Relaxed structures: I41/amd Mo2N(001) on Pm-3m BaSnO3(100)

1 cell of Mo2N(001) on 1 of BaSnO3(100), with [010] along [010]; the film is strained by −3.1% and −3.1% in the plane and +5.8% along its normal. The learned potential PET-MAD placed the film on the substrate, for up to three pairs of terminations. DFT then relaxed up to 6 Å on each side of the interface, with the rest of the substrate held and the rest of the film rigid, and the same atoms of each slab alone.

The interface (5 Ba, 12 Mo, 6 N, 15 O and 5 Sn atoms), relaxed in r2SCAN+rVV10:
43
Lattice="4.1233 0 0 0 4.1233 0 0 0 44.8" pbc="T T F"
O 2.059 2.06 6.785
Ba 0.001 4.122 6.909
O 0 2.06 8.845
Sn 2.061 2.059 8.823
O 2.062 4.122 8.845
O 2.061 2.062 10.894
Ba 4.121 4.12 10.923
O 2.062 0 12.957
O 0 2.062 12.957
Sn 2.062 2.062 12.957
Ba 0 0 15.019
O 2.062 2.062 15.019
O 2.062 0 17.081
O 0 2.062 17.081
Sn 2.062 2.062 17.081
Ba 0 0 19.142
O 2.062 2.062 19.142
O 2.062 0 21.215
O 0 2.062 21.215
Sn 2.062 2.062 21.2
Ba 0 0.001 23.269
O 2.062 2.062 23.261
O 2.064 0.002 25.336
O 0 2.064 25.315
Sn 2.062 2.063 25.327
N 0.002 0.002 27.393
Mo 0.003 2.064 27.488
Mo 2.064 0.001 27.566
Mo 2.064 2.064 29.308
Mo 0.001 0.002 29.482
N 0.002 2.064 29.659
N 2.063 2.064 31.437
Mo 2.065 0.002 31.652
Mo 0.001 2.064 31.753
Mo 0.003 0.003 33.52
Mo 2.06 2.066 33.59
N 2.064 0.003 33.787
N 0.001 0 35.653
Mo 0.004 2.062 35.796
Mo 2.065 4.121 35.926
Mo 4.122 0.002 37.687
Mo 2.069 2.069 37.682
N 0.008 2.06 38.039

The strained slab of I41/amd Mo2N(001) alone (12 Mo and 6 N atoms), relaxed in r2SCAN+rVV10:
18
Lattice="4.1233 0 0 0 4.1233 0 0 0 24" pbc="T T F"
N 0.002 0.006 6.581
Mo 4.117 2.067 6.933
Mo 2.062 0.004 6.976
Mo 2.061 2.066 8.668
Mo 0.001 0.004 8.804
N 4.123 2.066 8.989
N 2.061 2.066 10.838
Mo 2.061 0.004 11.019
Mo 4.122 2.065 11.141
Mo 0.001 0.004 12.892
Mo 2.059 2.068 12.962
N 2.062 0.005 13.16
N 0 0.002 15.026
Mo 0.002 2.064 15.168
Mo 2.063 4.122 15.299
Mo 4.121 0.003 17.059
Mo 2.067 2.07 17.055
N 0.006 2.062 17.412
